Relaxed surfaces of HfSiAl5Zr (Pmma)

Miller indices refer to the conventional cell with roughly a = 3.9 Å, b = 3.9 Å, c = 18.2 Å. A slab's termination, or an adsorbate's site, needn't be the most stable one. Unless it was free, the lattice is the bulk crystal's, which may come from another functional.

A (001) slab (10 Al, 2 Hf, 2 Si and 2 Zr atoms), relaxed in r2SCAN:
16
Lattice="3.9075 0 0 0 3.9207 0 0 0 30.6948" pbc="T T F"
Al 0.977 0 7.51
Al 2.931 1.96 7.51
Zr 2.931 0 9.604
Al 0.977 1.96 9.718
Al 0.977 0 11.832
Al 2.931 1.96 11.849
Hf 0.977 1.96 14.086
Si 2.931 0 14.455
Si 0.977 0 16.24
Hf 2.931 1.96 16.609
Al 0.977 1.96 18.845
Al 2.931 0 18.862
Al 2.931 1.96 20.976
Zr 0.977 0 21.091
Al 2.931 0 23.185
Al 0.977 1.96 23.185

A (114) slab (50 Al, 10 Hf, 10 Si and 10 Zr atoms), relaxed in r2SCAN:
80
Lattice="5.5354 0 0 -0.0373 20.8623 0 0 0 24.6246" pbc="T T F"
Al 2.028 12.91 7.243
Al 0.658 10.23 7.322
Al 3.462 10.172 7.281
Al 3.456 5.043 7.37
Al 2.068 7.775 7.353
Zr 4.801 12.712 7.429
Al 4.857 7.712 7.471
Al 0.577 15.309 7.592
Al 3.457 15.314 7.601
Zr 0.698 5.168 7.709
Si 3.443 20.553 7.668
Al 2.052 2.528 7.836
Al 4.855 2.543 7.803
Hf 4.781 17.991 7.834
Si 2.059 18.408 7.777
Hf 0.656 20.735 7.952
Al 0.696 8.727 9.747
Al 3.473 8.707 9.745
Zr 2.087 11.228 9.731
Al 4.853 11.257 9.755
Al 0.669 13.808 9.815
Al 3.451 13.819 9.804
Al 2.09 6.288 9.919
Al 4.842 6.259 9.884
Hf 2 16.47 9.863
Al 0.683 3.642 10.049
Si 0.659 19.065 10.019
Zr 3.445 3.767 10.103
Si 4.787 16.739 10.141
Al 2.036 1.122 10.184
Al 4.807 1.126 10.161
Hf 3.411 19.354 10.202
Zr 4.863 9.725 12.083
Al 0.68 12.351 12.116
Al 3.458 12.363 12.096
Al 0.711 7.222 12.2
Al 3.474 7.237 12.21
Al 2.094 9.844 12.174
Hf 4.834 15.002 12.192
Si 3.442 17.546 12.231
Al 2.08 4.813 12.415
Al 4.843 4.828 12.425
Si 2.075 15.367 12.393
Hf 0.683 17.911 12.433
Al 3.46 2.207 12.451
Zr 0.691 2.325 12.541
Al 2.059 20.549 12.529
Al 4.837 20.561 12.509
Al 3.518 10.928 14.44
Hf 2.106 13.558 14.422
Zr 2.109 8.283 14.521
Al 0.747 10.925 14.464
Si 0.73 16.173 14.483
Al 4.871 8.408 14.575
Si 4.858 13.847 14.605
Al 0.712 5.792 14.74
Al 3.464 5.762 14.706
Hf 3.517 16.443 14.761
Al 2.066 19.093 14.821
Al 4.848 19.104 14.81
Al 0.701 0.793 14.87
Zr 3.467 0.822 14.894
Al 2.081 3.344 14.88
Al 4.858 3.324 14.878
Hf 4.861 12.177 16.673
Al 0.699 9.507 16.822
Al 3.502 9.522 16.789
Si 3.458 14.504 16.848
Hf 0.735 14.921 16.791
Zr 4.856 6.882 16.915
Si 2.074 12.36 16.957
Al 2.06 17.598 17.023
Al 4.94 17.603 17.033
Al 0.697 4.338 17.153
Zr 0.716 20.201 17.196
Al 4.896 1.821 17.303
Al 2.092 1.878 17.344
Al 3.486 4.275 17.271
Al 2.098 7.007 17.255
Al 3.489 20.002 17.382

A (112) slab (40 Al, 8 Hf, 8 Si and 8 Zr atoms), relaxed in r2SCAN:
64
Lattice="5.5354 0 0 -0.0187 18.5287 0 0 0 25.0325" pbc="T T F"
Zr 4.85 11.122 7.426
Al 2.08 11.301 7.374
Al 2.075 2.017 7.813
Al 4.903 1.968 7.831
Al 3.489 8.709 8.026
Al 0.685 8.753 8.035
Si 0.693 17.902 8.276
Al 2.08 6.459 8.647
Hf 3.434 18.152 8.555
Al 4.871 6.42 8.774
Si 4.859 15.878 8.903
Hf 2.036 15.482 9.054
Al 3.478 3.964 9.247
Al 0.692 12.843 9.293
Al 3.471 12.846 9.268
Zr 0.71 3.954 9.507
Zr 2.111 10.285 10.139
Al 4.876 10.419 10.112
Al 2.034 1.432 10.392
Al 4.779 1.44 10.41
Al 0.714 7.926 10.794
Al 3.497 7.91 10.783
Si 3.425 17.146 10.992
Hf 0.64 17.45 11.039
Al 4.847 5.606 11.45
Hf 4.842 14.632 11.406
Al 2.1 5.64 11.498
Si 2.099 14.994 11.619
Al 0.733 12.07 11.996
Al 3.483 12.065 11.983
Al 0.695 3.116 12.2
Zr 3.46 3.255 12.237
Zr 4.89 9.486 12.795
Al 2.119 9.625 12.833
Al 2.081 0.671 13.037
Al 4.866 0.676 13.05
Si 0.697 16.275 13.414
Al 0.715 7.101 13.534
Al 3.503 7.135 13.583
Hf 3.489 16.638 13.627
Hf 2.156 13.82 13.994
Si 4.906 14.124 14.041
Al 2.1 4.815 14.238
Al 4.853 4.831 14.25
Al 0.781 11.309 14.641
Al 3.57 11.301 14.622
Al 3.474 2.322 14.92
Zr 0.703 2.455 14.893
Zr 2.105 8.787 15.526
Al 2.103 18.427 15.739
Al 4.872 8.777 15.785
Al 4.86 18.423 15.765
Hf 0.759 15.787 15.978
Si 3.472 15.392 16.13
Al 3.479 6.321 16.259
Al 0.735 6.282 16.385
Hf 4.898 13.118 16.477
Si 2.102 13.367 16.756
Al 2.129 3.988 16.998
Al 4.86 4.032 17.007
Al 0.739 10.724 17.219
Al 3.447 10.773 17.201
Zr 3.5 1.619 17.607
Al 0.734 1.44 17.658
